Relaxed crystal structures

Nb5Si3 (P63/mcm), relaxed in r2SCAN+rVV10:
{"group": "P6_3/mcm", "cell": {"a": 7.544, "c": 5.243}, "sites": [["Nb", "4d", "1/3", "2/3", 0], ["Nb", "6g", 0.2501, 0, 0.25], ["Si", "6g", 0.6067, 0, 0.25]]}

Sr5Bi3 (P63/mcm), relaxed in r2SCAN+rVV10:
{"group": "P6_3/mcm", "cell": {"a": 9.674, "c": 7.486}, "sites": [["Sr", "4d", "1/3", "2/3", 0], ["Sr", "6g", 0.2517, 0, 0.25], ["Bi", "6g", 0.6096, 0, 0.25]]}

Sr5Bi3 (P63/mcm), relaxed in PBEsol:
{"group": "P6_3/mcm", "cell": {"a": 9.63, "c": 7.392}, "sites": [["Sr", "4d", "1/3", "2/3", 0], ["Sr", "6g", 0.2524, 0, 0.25], ["Bi", "6g", 0.6092, 0, 0.25]]}

Hf5Si3 (P63/mcm), relaxed in r2SCAN+rVV10:
{"group": "P6_3/mcm", "cell": {"a": 7.844, "c": 5.461}, "sites": [["Hf", "4d", "1/3", "2/3", 0], ["Hf", "6g", 0.2523, 0, 0.25], ["Si", "6g", 0.6094, 0, 0.25]]}

Zr5Si3 (P63/mcm), relaxed in r2SCAN+rVV10:
{"group": "P6_3/mcm", "cell": {"a": 7.984, "c": 5.557}, "sites": [["Zr", "4d", "1/3", "2/3", 0], ["Zr", "6g", 0.254, 0, 0.25], ["Si", "6g", 0.6112, 0, 0.25]]}

Zr5Sn3 (P63/mcm), relaxed in r2SCAN+rVV10:
{"group": "P6_3/mcm", "cell": {"a": 8.497, "c": 5.782}, "sites": [["Zr", "4d", "1/3", "2/3", 0], ["Zr", "6g", 0.2481, 0, 0.25], ["Sn", "6g", 0.6085, 0, 0.25]]}

Y5Sn3 (P63/mcm), no spin, relaxed in r2SCAN+rVV10:
{"group": "P6_3/mcm", "cell": {"a": 8.935, "c": 6.563}, "sites": [["Y", "4d", "1/3", "2/3", 0], ["Y", "6g", 0.2399, 0, 0.25], ["Sn", "6g", 0.6058, 0, 0.25]]}
